Relaxed structures from a DFT study of a (101) superlattice of rutile TiO2 and SiO2; 1 and 3 cation planes in turn, stress-free

They can include metastable forms, forms that only their symmetry keeps from distorting, and reference structures, such as a clean host or a free molecule. Many lattices were held, and may come from another functional. Learned potentials proposed many of the starting structures, and made any amorphous part.

A crystal, started in the rutile structure (TiSi3O8), relaxed in PBEsol with the lattice free:
{"group": "P2_1", "cell": {"a": 5.066, "b": 4.286, "c": 9.39, "beta": 95.61}, "sites": [["O", "2a", 0.0187, 0.3133, 0.4282], ["O", "2a", 0.0392, 0.18, 0.9071], ["O", "2a", 0.2279, 0.8102, 0.3328], ["O", "2a", 0.2389, 0.7088, 0.8094], ["O", "2a", 0.2605, 0.2998, 0.1869], ["O", "2a", 0.2724, 0.1989, 0.6677], ["O", "2a", 0.4652, 0.8298, 0.0908], ["O", "2a", 0.4823, 0.6964, 0.5723], ["Si", "2a", 0.0023, 0.5015, 0.2618], ["Si", "2a", 0.2509, 0.0051, 0.5008], ["Si", "2a", 0.4957, 0.0102, 0.2598], ["Ti", "2a", 0.2425, 0.5311, 0.997]]}

A crystal, started in the rutile structure (TiSi3O8), relaxed in r2SCAN+rVV10 with the lattice free:
{"group": "P2_1", "cell": {"a": 5.051, "b": 4.272, "c": 9.352, "beta": 95.62}, "sites": [["O", "2a", 0.0184, 0.315, 0.428], ["O", "2a", 0.038, 0.1818, 0.9075], ["O", "2a", 0.2275, 0.8117, 0.3328], ["O", "2a", 0.239, 0.7114, 0.8103], ["O", "2a", 0.2609, 0.301, 0.1886], ["O", "2a", 0.2725, 0.2009, 0.6673], ["O", "2a", 0.4634, 0.8309, 0.092], ["O", "2a", 0.4819, 0.6978, 0.5721], ["Si", "2a", 0.0001, 0.5024, 0.2613], ["Si", "2a", 0.2503, 0.0065, 0.5003], ["Si", "2a", 0.4979, 0.0111, 0.2608], ["Ti", "2a", 0.2477, 0.5146, 0.9991]]}

A crystal, started in the rutile structure (TiSi3O8), relaxed in LDA with the lattice free:
{"group": "P2_1", "cell": {"a": 5.028, "b": 4.25, "c": 9.342, "beta": 95.79}, "sites": [["O", "2a", 0.0196, 0.3128, 0.4284], ["O", "2a", 0.0396, 0.18, 0.9071], ["O", "2a", 0.2277, 0.8097, 0.3326], ["O", "2a", 0.2378, 0.709, 0.8089], ["O", "2a", 0.2613, 0.2994, 0.1867], ["O", "2a", 0.2727, 0.1993, 0.6679], ["O", "2a", 0.4657, 0.8296, 0.0905], ["O", "2a", 0.4816, 0.697, 0.5722], ["Si", "2a", 0.0031, 0.5014, 0.2617], ["Si", "2a", 0.251, 0.0051, 0.5008], ["Si", "2a", 0.4964, 0.0097, 0.2598], ["Ti", "2a", 0.2417, 0.532, 0.9965]]}
